Relaxed structures from a DFT study of B on Si's site next to interstitial F in Si (Fd-3m)

They can include metastable forms, forms that only their symmetry keeps from distorting, and reference structures, such as a clean host or a free molecule. Many lattices were held, and may come from another functional. Learned potentials proposed many of the starting structures, and made any amorphous part.

A supercell with the defect (1 B, 1 F and 215 Si atoms), relaxed in r2SCAN:
217
Lattice="16.3327 0 0 0 0 16.3327 0 -16.3327 0" pbc="T T T"
Si 11.453 -15.195 0.223
Si 14.103 -13.077 0.515
Si 8.799 -12.86 0.642
Si 0.669 -15.656 0.684
Si 6.122 -15.642 0.671
Si 3.393 -12.931 0.676
Si 0.645 -10.244 0.672
Si 6.108 -10.193 0.671
Si 11.56 -10.214 0.675
Si 3.403 -7.501 0.674
Si 8.846 -7.486 0.679
Si 14.291 -7.494 0.678
Si 0.72 -4.803 0.677
Si 11.575 -4.772 0.682
Si 6.137 -4.75 0.676
Si 14.402 -2.138 0.684
Si 3.402 -2.039 0.679
Si 8.885 -1.985 0.672
F 12.331 -16.284 1.31
Si 4.761 -14.288 2.036
Si 15.585 -14.288 1.971
Si 10.182 -14.205 1.959
Si 2.027 -11.577 2.037
Si 12.941 -11.608 1.979
Si 7.459 -11.538 2.037
Si 15.652 -8.857 2.038
Si 4.759 -8.847 2.041
Si 10.208 -8.847 2.036
Si 2.065 -6.149 2.048
Si 7.488 -6.121 2.038
Si 12.936 -6.134 2.043
Si 4.767 -3.4 2.038
Si 10.223 -3.396 2.029
Si 2.042 -0.679 2.04
Si 7.487 -0.669 2.03
Si 15.727 -3.473 2.072
Si 13.256 -0.99 2.351
Si 8.885 -15.644 3.346
Si 3.402 -15.651 3.4
Si 0.636 -12.944 3.364
Si 6.128 -12.932 3.395
Si 11.577 -12.926 3.369
Si 3.398 -10.219 3.398
Si 8.849 -10.209 3.399
Si 14.284 -10.238 3.37
Si 0.687 -7.504 3.402
Si 6.129 -7.489 3.4
Si 11.57 -7.493 3.402
Si 3.418 -4.773 3.404
Si 8.852 -4.756 3.396
Si 14.308 -4.795 3.416
Si 0.715 -2.057 3.418
Si 6.129 -2.037 3.397
Si 14.4 -15.655 3.498
Si 11.576 -2.13 3.491
Si 2.022 -14.29 4.741
Si 7.514 -14.295 4.736
Si 12.934 -8.867 4.747
Si 12.922 -14.303 4.755
Si 4.765 -11.574 4.76
Si 10.216 -11.578 4.753
Si 15.646 -11.575 4.751
Si 2.046 -8.858 4.766
Si 7.49 -8.849 4.762
Si 4.774 -6.13 4.767
Si 10.212 -6.125 4.76
Si 15.666 -6.149 4.776
Si 12.964 -3.466 4.827
Si 2.066 -3.417 4.778
Si 7.489 -3.398 4.759
Si 4.767 -0.677 4.761
Si 10.222 -0.668 4.757
Si 15.726 -0.711 4.833
Si 11.575 -15.654 6.133
Si 6.137 -15.648 6.111
Si 3.392 -12.933 6.112
Si 8.852 -12.932 6.117
Si 14.286 -12.935 6.116
Si 0.677 -10.219 6.121
Si 6.124 -10.21 6.121
Si 11.57 -10.214 6.119
Si 3.405 -7.49 6.125
Si 8.848 -7.485 6.122
Si 14.291 -7.507 6.126
Si 0.687 -4.772 6.133
Si 6.132 -4.764 6.125
Si 3.418 -2.043 6.134
Si 8.851 -2.035 6.117
Si 0.719 -15.649 6.163
Si 11.57 -4.8 6.161
Si 14.307 -2.055 6.156
Si 4.763 -14.291 7.478
Si 10.209 -14.289 7.486
Si 15.649 -14.292 7.486
Si 2.04 -11.575 7.484
Si 7.487 -11.57 7.479
Si 12.93 -11.573 7.483
Si 15.654 -8.859 7.49
Si 4.765 -8.849 7.485
Si 10.212 -8.848 7.481
Si 12.939 -6.15 7.511
Si 2.047 -6.131 7.492
Si 7.49 -6.125 7.485
Si 4.774 -3.406 7.491
Si 10.212 -3.399 7.486
Si 15.666 -3.415 7.51
Si 2.065 -0.687 7.51
Si 7.488 -0.677 7.482
Si 12.936 -0.682 7.495
Si 8.846 -15.65 8.847
Si 0.675 -12.931 8.849
Si 6.125 -12.928 8.844
Si 11.57 -12.93 8.849
Si 3.4 -10.21 8.845
Si 8.846 -10.206 8.84
Si 6.125 -7.485 8.846
Si 8.848 -4.761 8.846
Si 6.129 -2.039 8.85
Si 3.403 -15.646 8.862
Si 14.291 -15.65 8.855
Si 14.289 -10.216 8.852
Si 0.679 -7.489 8.85
Si 11.57 -7.503 8.864
Si 3.405 -4.764 8.851
Si 14.291 -4.765 8.868
Si 0.687 -2.041 8.865
Si 11.57 -2.041 8.854
Si 2.019 -14.294 10.225
Si 7.492 -14.284 10.211
Si 12.929 -14.288 10.216
Si 4.76 -11.57 10.206
Si 10.207 -11.562 10.202
Si 15.649 -11.574 10.213
Si 12.929 -8.862 10.223
Si 2.041 -8.849 10.21
Si 7.486 -8.844 10.205
Si 4.765 -6.124 10.21
Si 10.211 -6.12 10.209
Si 15.654 -6.129 10.22
Si 2.046 -3.405 10.219
Si 7.49 -3.401 10.21
Si 12.934 -3.386 10.228
Si 4.759 -0.68 10.207
Si 10.208 -0.675 10.209
Si 15.652 -0.677 10.218
Si 0.645 -15.643 11.605
Si 6.108 -15.642 11.553
Si 11.56 -15.647 11.575
Si 3.39 -12.926 11.567
Si 8.861 -12.92 11.575
Si 14.29 -12.93 11.582
Si 0.676 -10.209 11.57
Si 6.121 -10.205 11.566
Si 11.566 -10.221 11.582
Si 3.4 -7.484 11.571
Si 8.846 -7.48 11.567
Si 14.289 -7.491 11.577
Si 0.677 -4.76 11.58
Si 6.124 -4.76 11.571
Si 11.57 -4.758 11.575
Si 3.398 -2.037 11.58
Si 8.849 -2.038 11.569
Si 14.284 -2.009 11.599
Si 4.75 -14.287 12.924
Si 10.245 -14.253 12.947
Si 2.029 -11.572 12.933
Si 7.485 -11.563 12.924
Si 12.921 -11.584 12.945
Si 15.649 -8.852 12.935
Si 4.76 -8.845 12.931
Si 10.207 -8.842 12.924
Si 2.04 -6.123 12.936
Si 7.487 -6.118 12.931
Si 12.93 -6.122 12.934
Si 4.765 -3.399 12.935
Si 10.216 -3.392 12.939
Si 15.646 -3.39 12.936
Si 2.027 -0.676 12.938
Si 7.458 -0.676 12.898
Si 15.592 -14.306 12.989
Si 12.941 -0.619 12.968
Si 8.798 -15.614 14.22
Si 3.393 -15.648 14.292
Si 0.658 -12.931 14.292
Si 6.107 -12.917 14.278
Si 3.39 -10.206 14.287
Si 8.861 -10.215 14.281
Si 14.29 -10.221 14.291
Si 0.675 -7.488 14.292
Si 6.125 -7.483 14.289
Si 11.57 -7.488 14.291
Si 3.392 -4.751 14.294
Si 8.852 -4.756 14.293
Si 14.286 -4.754 14.296
Si 0.636 -2.003 14.305
Si 6.128 -2.035 14.293
Si 11.577 -2.008 14.287
Si 14.103 -15.487 14.439
Si 11.697 -13.013 14.373
Si 7.468 -14.272 15.633
B 12.896 -14.21 15.571
Si 4.75 -11.563 15.647
Si 10.246 -11.586 15.614
Si 7.492 -8.85 15.645
Si 12.929 -8.855 15.649
Si 4.761 -0.675 15.648
Si 10.181 -0.598 15.565
Si 15.584 -0.61 15.649
Si 2.027 -14.289 15.651
Si 15.592 -11.628 15.667
Si 2.019 -8.864 15.654
Si 4.763 -6.117 15.652
Si 10.209 -6.125 15.65
Si 15.649 -6.126 15.653
Si 2.022 -3.38 15.651
Si 7.514 -3.376 15.656
Si 12.922 -3.394 15.664
